Crystal record: BaSrAl4O4Se4 (C222)

BaSrAl4O4Se4 was built from BaAl2S2Se2 (Cccm; itself a constructed crystal) by replacing 50% of the Ba by Sr in an ordered pattern, then replacing S by O.

Method
The geometry is from HSE06 (VASP, 520 eV cutoff) under symmetry constraints. Single-point runs followed with mBJ (VASP). Values from r2SCAN (VASP) and the machine-learned potential MACE-MPA-0 follow a separate relaxation.

Computing times, on virtual CPUs of a shared AMD EPYC server
Method | k-points | One run
HSE06 (VASP) | 3×3×2 | 7.3 min on 16 CPUs
r2SCAN (VASP) | 5×5×3 | 4.2 min on 4 CPUs
mBJ (VASP) | 5×5×3 | 7.7 min on 2 CPUs
r2SCANh (VASP) | 3×3×1 | 2.7 min on 6 CPUs
MACE-MPA-0 | n/a | under 1 s on 1 CPU
One run is the wall time to compute the 14-atom cell from scratch, at fixed geometry with those k-points, plus any analysis of its bands, orbitals and charges, which differs between methods. Semilocal runs correct the energies, forces and stresses of HSE06 (VASP) for a coarse k-mesh, and a single run's time leaves them out.

A machine-learned potential finds that this structure, once disturbed, distorts and gains at least 85 meV per atom. The HSE06 k-mesh is coarse, which can put its gap about 0.05 eV off.

Structure
data_BaSrAl4O4Se4
_symmetry_space_group_name_H-M 'C222'
_symmetry_Int_Tables_number 21
_cell_length_a 5.776
_cell_length_b 10.556
_cell_length_c 10.49
_cell_angle_alpha 90
_cell_angle_beta 90
_cell_angle_gamma 90
loop_
_atom_site_label
_atom_site_fract_x
_atom_site_fract_y
_atom_site_fract_z
Al1 0.0374 0.2644 0.2558
O1 0.224 0.1296 0.2554
Se1 0.25 0.25 0.5794
Se2 0.25 0.75 0.0905
Sr1 0 0 0.5
Ba1 0 0 0

Ba has 4 Se at 3.15 Å; Sr has 4 Se at 3.12 Å; Al has 2 O at 1.77 to 1.79 and 2 Se at 2.40 to 2.41 Å.

Properties
Property | HSE06 | r2SCAN | MACE-MPA-0 | mBJ
Band gap (eV) | 3.75 | 3.23 | n/a | 4.60
Formation energy (eV/atom) | −2.097 | −2.181 | −2.006 | n/a
Volume per atom (Å³) | 22.84 | 22.80 | 22.80 | n/a
Harmonic-mean electron mass (m_e) | n/a | 0.407 | n/a | n/a

In HSE06 the gap is indirect.

Stability
At 0 K, MACE-MPA-0 finds it unstable, with imaginary vibration at the zone centre (down to 40i cm⁻¹).